Relaxed point defects in HgO4Cd2Zn (P3m1)

Each is one defect in a periodic cell, named by the atoms that it adds and removes. Nearby atoms may have rearranged, and its site needn't be the most stable one. Unless it was free, the lattice is the bulk crystal's, which may come from another functional.

One Cd vacancy (Cd17Hg9O36Zn9), relaxed in r2SCAN:
71
Lattice="-10.0792 0 0 5.0396 -8.7289 0 15.1188 -8.7289 11.7385" pbc="T T T"
Hg -1.681 -8.728 0.025
Hg 1.681 -8.728 0.025
Hg -3.336 -5.805 0.018
Hg 3.336 -5.805 0.018
Hg -5.04 -2.91 0.025
Hg 0 -0.028 0.018
Hg 0 -5.821 0.077
Hg -1.681 -2.909 0.077
Hg 1.681 -2.909 0.077
O 5.04 -8.884 1.939
O -3.226 -5.742 1.939
O 3.226 -5.742 1.939
O -1.666 -8.737 1.975
O 1.666 -8.737 1.975
O 0 -5.838 2.031
O -5.04 -2.894 1.975
O -1.696 -2.9 2.031
O 1.696 -2.9 2.031
Cd 0 -9.699 3.281
Cd 3.382 -9.639 3.265
Cd 6.697 -9.639 3.265
Cd -1.743 -6.8 3.265
Cd 1.743 -6.8 3.265
Cd -3.4 -3.929 3.265
Cd 0 -3.879 3.271
Cd 3.4 -3.929 3.265
O 1.688 -10.674 4.516
O 5.04 -10.672 4.545
O 8.391 -10.674 4.516
O 0 -7.749 4.516
O -1.677 -4.848 4.545
O 1.677 -4.848 4.545
O 3.221 -7.839 4.655
O 6.858 -7.839 4.655
O 5.04 -4.689 4.655
Cd 5.04 -8.7 5.914
Cd 3.385 -5.834 5.914
Cd 6.694 -5.834 5.914
Cd 3.36 -11.639 5.976
Cd 6.719 -11.639 5.976
Cd 10.079 -11.63 6.003
Cd 1.673 -8.733 6.003
Cd 8.406 -8.733 6.003
Cd 0 -5.819 5.976
O 5.04 -12.608 7.121
O 8.381 -12.622 7.109
O 11.777 -12.622 7.109
O 3.38 -9.708 7.109
O 6.699 -9.708 7.109
O 10.079 -9.699 7.106
O 1.682 -6.767 7.109
O 5.04 -6.789 7.073
O 8.397 -6.767 7.109
Zn 8.384 -12.622 8.941
Zn 11.775 -12.622 8.941
Zn 3.38 -9.705 8.941
Zn 6.7 -9.705 8.941
Zn 1.684 -6.769 8.941
Zn 5.04 -6.789 8.91
Zn 8.395 -6.769 8.941
Zn 5.04 -12.608 8.956
Zn 10.079 -9.699 8.953
O 8.415 -14.557 9.705
O 11.744 -14.557 9.705
O 10.079 -11.638 9.718
O 5.04 -8.711 9.705
O 8.399 -8.729 9.718
O 11.759 -8.729 9.718
O 15.119 -14.547 9.763
O 6.718 -11.639 9.763
O 13.44 -11.639 9.763
